Relaxed surfaces of Al2O3 (R3m)

Miller indices refer to the conventional cell with roughly a = 3.0 Å, c = 17.2 Å. A slab's termination, or an adsorbate's site, needn't be the most stable one. Unless it was free, the lattice is the bulk crystal's, which may come from another functional.

A (01-15) slab (12 Al and 18 O atoms), relaxed in r2SCAN with the first 12 atoms held:
30
Lattice="3.003 0 0 1.5015 7.2247 0 0 0 26.179" pbc="T T F"
O 3.003 4.843 10.896
O 3.003 2.253 11.121
Al 1.501 0.994 11.261
O 1.501 6.925 11.374
Al 3.003 3.823 12.298
O 1.501 3.283 12.977
O 1.501 0.693 13.202
Al 1.501 6.659 13.341
O 3.003 5.365 13.455
Al 1.501 2.262 14.379
O 3.003 1.723 15.058
O 1.501 6.357 15.282
O 3.003 5.579 6.982
O 3.003 3.14 7.187
Al 1.501 4.288 7.261
Al 3.003 6.942 8.137
O 1.501 1.356 8.948
O 1.501 6.473 8.879
Al 3.003 2.637 9.014
O 1.501 3.876 9.105
Al 1.501 5.399 10.26
O 1.501 3.847 15.439
Al 3.003 5.186 15.389
Al 3.003 0.857 16.659
O 1.501 0.259 17.313
Al 1.501 3.561 17.259
O 3.003 4.85 17.28
O 3.003 2.479 17.519
Al 3.003 6.159 18.56
O 1.501 6.059 19.314

A (11-20) slab (14 Al and 21 O atoms), relaxed in r2SCAN:
35
Lattice="5.2013 0 0 1.7338 5.78 0 0 0 22.9289" pbc="T T F"
O 2.542 4.353 6.396
Al 3.425 2.879 6.873
O 5.102 3.112 6.935
O 3.575 0.903 7.006
Al 6.835 5.635 7.156
O 0.981 0.826 8.317
Al 6.071 3.001 8.326
O 2.618 2.822 8.486
Al 2.747 0.252 8.57
O 6.068 4.881 8.624
O 5.318 2.83 9.929
Al 3.568 2.969 9.941
O 3.575 4.881 9.947
Al 0.096 0.025 10.007
O 3.575 1.004 10.039
Al 2.71 0.041 11.464
O 0.978 0.942 11.464
Al 0.964 2.907 11.464
O 2.706 2.956 11.464
O 6.148 4.844 11.464
Al 0.096 0.025 12.921
O 3.575 1.004 12.89
O 5.318 2.83 13
Al 3.568 2.969 12.988
O 3.575 4.881 12.982
O 6.068 4.881 14.304
Al 2.747 0.252 14.359
O 2.618 2.822 14.443
O 0.981 0.826 14.612
Al 6.071 3.001 14.603
Al 6.835 5.635 15.772
O 3.575 0.903 15.923
O 5.102 3.112 15.994
Al 3.425 2.879 16.056
O 2.542 4.353 16.533

A (0 1 -1 11) slab (32 Al and 48 O atoms), relaxed in r2SCAN with the first 30 atoms held:
80
Lattice="3.003 0 0 0 22.3014 0 0 0 24.7044" pbc="T T F"
O 0 1.521 10.414
O 1.501 12.671 10.414
Al 1.501 6.74 10.664
Al 0 17.891 10.664
O 0 7.96 11.004
O 1.501 19.111 11.004
Al 0 0.051 11.334
Al 1.501 11.201 11.334
O 1.501 3.274 11.634
O 0 14.425 11.634
O 0 10.447 11.762
O 1.501 21.598 11.762
Al 0 4.516 12.012
Al 1.501 15.667 12.012
O 1.501 5.736 12.352
O 0 16.887 12.352
Al 0 8.977 12.682
Al 1.501 20.128 12.682
O 0 1.05 12.982
O 1.501 12.201 12.982
O 1.501 8.223 13.11
O 0 19.374 13.11
Al 1.501 2.292 13.36
Al 0 13.443 13.36
O 0 3.512 13.7
O 1.501 14.663 13.7
Al 1.501 6.753 14.03
Al 0 17.904 14.03
O 0 9.977 14.33
O 1.501 21.127 14.33
O 3.002 7.382 6.434
Al 1.501 7.139 7.147
O 1.502 17.192 7.343
O 1.501 19.693 7.344
Al 0 18.404 7.358
O 1.502 0.377 7.496
O 1.5 5.429 7.742
O 0 9.939 7.751
Al 0 22.046 7.874
Al 1.502 11.027 8.16
O 0 12.268 8.331
Al 3.002 4.686 8.465
Al 1.501 15.898 8.62
O 0 14.977 8.733
O 1.504 3.384 8.762
O 1.501 7.714 8.965
O 0 18.693 9.089
Al 0 8.965 9.3
Al 1.501 19.854 9.283
O 0 21.152 9.434
O 1.501 10.11 9.797
Al 0 13.348 9.78
Al 1.502 2.42 10.103
O 1.501 16.712 10.226
O 0 5.382 10.269
O 2.999 5.985 14.464
Al 0.009 0.067 14.649
O 1.498 17.214 14.582
Al 1.502 11.257 14.733
O 1.45 1.371 14.976
O 3.001 12.42 15.09
Al 2.98 4.432 15.31
O 2.94 19.21 15.654
O 1.485 7.714 15.756
Al 1.483 15.947 15.923
Al 0.006 9.192 15.962
O 1.478 4.623 16.144
O 2.985 15.095 16.098
Al 1.403 20.288 16.112
O 1.506 10.15 16.345
O 0.358 21.842 16.38
Al 2.992 13.353 16.703
Al 1.068 1.23 16.886
Al 1.481 6.408 17.075
O 1.457 17.195 17.212
O 2.573 1.896 17.356
O 1.49 13.138 17.419
Al 2.953 18.386 17.383
O 1.466 19.532 17.732
O 2.982 6.457 17.806

A (1 0 -1 10) slab (32 Al and 48 O atoms), relaxed in r2SCAN with the first 30 atoms held:
80
Lattice="6.0059 0 0 0 10.4191 0 0 0 25.4656" pbc="T T F"
O 1.501 4.52 11.131
O 4.504 4.52 11.131
Al 0 1.286 11.292
Al 3.003 1.286 11.292
Al 1.501 6.499 11.288
Al 4.504 6.499 11.288
O 1.501 8.453 11.482
O 4.504 8.453 11.482
O 1.501 1.994 11.793
O 4.504 1.994 11.793
O 0 6.684 12.573
O 3.003 6.684 12.573
Al 1.501 3.45 12.735
Al 4.504 3.45 12.735
Al 0 8.662 12.731
Al 3.003 8.662 12.731
O 0 0.198 12.924
O 3.003 0.198 12.924
O 0 4.158 13.236
O 3.003 4.158 13.236
O 1.501 8.847 14.016
O 4.504 8.847 14.016
Al 1.501 0.407 14.174
Al 4.504 0.407 14.174
Al 0 5.614 14.177
Al 3.003 5.614 14.177
O 1.501 2.362 14.367
O 4.504 2.362 14.367
O 1.501 6.322 14.679
O 4.504 6.322 14.679
O 0 3.249 6.971
O 3.003 3.25 6.971
O 0 5.813 7.04
O 3.003 5.813 7.04
Al 1.501 4.504 7.132
Al 4.504 4.504 7.132
O 1.502 0.775 8.069
O 4.504 0.774 8.07
Al -0.001 1.832 8.131
Al 3.003 1.832 8.131
Al 0 7.023 8.364
Al 3.003 7.023 8.364
O 1.501 8.128 8.431
O 4.504 8.128 8.432
O 1.501 4.545 8.838
O 4.504 4.544 8.838
Al 1.501 9.739 9.33
Al 4.504 9.736 9.335
O 0 2.458 9.785
O 3.003 2.458 9.785
Al 0 4.301 9.894
Al 3.003 4.3 9.895
O 0 6.398 10.051
O 3.003 6.398 10.05
O 0.001 10.273 10.11
O 3.002 10.272 10.112
O 0.014 0.605 15.425
Al 0.004 2.621 15.392
O 3.023 0.645 15.482
Al 3.007 2.591 15.488
Al 1.484 7.79 15.715
Al 4.506 7.771 15.709
O 2.86 4.396 15.783
O 5.901 4.453 15.797
O 5.978 8.539 16.327
O 3.044 8.549 16.416
O 4.234 2.671 16.839
O 1.02 2.509 16.955
Al 0.201 10.148 17.003
Al 4.331 4.549 17.084
Al 3.164 10.282 17.098
Al 1.195 4.493 17.211
O 4.354 6.445 17.199
O 1.338 6.519 17.179
O 4.802 0.415 17.869
Al 5.518 2.315 17.948
Al 2.829 6.369 17.947
O 1.654 10.326 17.893
O 5.678 4.063 18.35
O 2.745 4.677 18.294

A (0 1 -1 11) slab (64 Al and 96 O atoms), relaxed in r2SCAN with the first 56 atoms held:
160
Lattice="11.2513 0 0 -1.603 11.9044 0 0 0 24.7044" pbc="T T F"
O 5.485 2.254 10.675
O 5.084 5.23 10.675
O 4.683 8.206 10.675
O 4.282 11.182 10.675
Al 8.897 1.198 11.004
Al 8.496 4.174 11.004
Al 8.095 7.15 11.004
Al 7.695 10.126 11.004
O 1.04 0.14 11.305
O 0.64 3.116 11.305
O 0.239 6.092 11.305
O -0.162 9.068 11.305
O 7.949 2.585 11.433
O 7.549 5.562 11.433
O 7.148 8.538 11.433
O 6.747 11.514 11.433
Al 2.071 1.794 11.682
Al 1.671 4.77 11.682
Al 1.27 7.746 11.682
Al 0.869 10.722 11.682
O 3.481 0.469 12.023
O 3.08 3.445 12.023
O 2.679 6.421 12.023
O 2.279 9.397 12.023
Al 6.492 2.389 12.352
Al 6.092 5.365 12.352
Al 5.691 8.341 12.352
Al 5.29 11.318 12.352
O 9.887 1.331 12.653
O 9.487 4.307 12.653
O 9.086 7.284 12.653
O 8.685 10.26 12.653
O 5.946 0.801 12.781
O 5.545 3.777 12.781
O 5.144 6.753 12.781
O 4.743 9.729 12.781
Al 0.068 0.009 13.03
Al -0.333 2.985 13.03
Al -0.734 5.961 13.03
Al -1.135 8.937 13.03
O 1.077 1.66 13.371
O 0.676 4.636 13.371
O 0.275 7.612 13.371
O -0.126 10.588 13.371
Al 4.489 0.604 13.7
Al 4.088 3.581 13.7
Al 3.687 6.557 13.7
Al 3.287 9.533 13.7
O 7.483 2.523 14.001
O 7.082 5.499 14.001
O 6.681 8.475 14.001
O 6.281 11.451 14.001
O 3.541 1.992 14.129
O 3.14 4.968 14.129
O 2.74 7.944 14.129
O 2.339 10.92 14.129
O 4.586 11.207 6.95
O 3.407 1.475 6.975
O 2.909 5.4 6.972
O 4.989 8.255 6.96
Al 4.696 0.339 7.115
Al 3.82 6.855 7.118
O 2.507 8.102 7.103
Al 3.683 9.58 7.1
O 2.151 10.698 7.094
O 7.309 2.517 7.368
O 6.893 5.453 7.364
O 8.261 8.569 7.417
O 7.83 11.776 7.414
Al 8.688 1.418 7.828
Al 8.238 4.138 7.83
Al 7.926 6.882 7.823
Al 7.718 10.13 7.861
O 9.682 2.9 8
O 9.265 5.713 8.024
Al 2.349 1.808 8.265
Al 1.952 4.845 8.275
O 1.186 3.189 8.387
Al 1.384 7.772 8.378
Al 0.979 10.724 8.358
O 1.404 0.177 8.465
O 0.673 6.156 8.476
O 0.162 9.118 8.478
O 5.274 0.757 8.744
O 4.929 3.687 8.71
O 4.48 6.616 8.751
O 4.001 9.635 8.832
Al 6.289 2.45 8.949
Al 5.902 5.25 8.946
Al 5.441 8.279 8.953
Al 5.037 11.308 8.951
O 6.449 9.959 9.106
O 7.737 0.94 9.317
O 6.9 7.093 9.315
Al -0.344 3.001 9.419
O 7.372 4.02 9.44
Al 10.449 5.927 9.46
O 9.05 10.318 9.742
Al 0.221 0.054 9.754
Al -1.01 8.947 9.774
O 10.324 1.332 9.907
O 3.017 1.881 9.942
O 2.641 4.908 9.944
O 9.492 7.406 9.918
O 2.179 7.902 9.971
O 1.753 10.842 9.965
O 9.979 4.354 10.065
Al 4.494 0.655 10.447
Al 4.104 3.592 10.374
Al 3.704 6.506 10.456
Al 3.274 9.52 10.467
Al 8.901 1.265 14.297
Al 8.51 4.221 14.368
Al 8.117 7.127 14.423
Al 7.741 10.149 14.444
O 9.95 2.815 14.7
O 9.539 5.827 14.712
O 9.137 8.825 14.734
O 8.803 11.785 14.676
O 5.224 3.686 15.25
O 4.765 6.683 15.246
O 5.589 0.644 15.267
O 4.451 9.648 15.317
Al 1.825 4.676 15.405
Al 1.4 7.682 15.352
Al 2.423 1.795 15.55
Al 5.299 11.278 15.557
O 0.809 6.068 15.651
Al 5.824 8.136 15.743
O 0.532 9.175 15.735
Al 1.317 10.733 15.662
O 1.784 0.176 15.827
Al 6.757 2.585 15.761
O 1.192 3.013 15.796
Al 6.381 5.381 15.831
O 8.087 1.243 15.916
O 7.695 4.112 15.978
O 7.224 7.036 15.997
O 6.975 10.466 16.118
Al -1.526 11.783 16.252
Al 10.693 2.82 16.364
Al 10.398 5.842 16.371
Al -1.187 8.878 16.357
O 3.035 4.814 16.744
O 2.602 7.746 16.733
O 3.595 1.905 16.87
Al 4.516 3.621 16.942
Al 4.009 6.434 16.91
Al 3.594 9.234 16.916
O 2.613 10.804 16.941
Al 5.123 0.766 17.033
Al 8.598 0.105 17.123
O 10.343 1.114 17.083
O 10.407 4.302 17.099
O 10.095 7.355 17.055
O 9.638 10.342 17.106
O 5.9 2.375 17.347
O 5.349 5.241 17.337
O 4.942 8.159 17.347
O 5.164 11.65 17.406
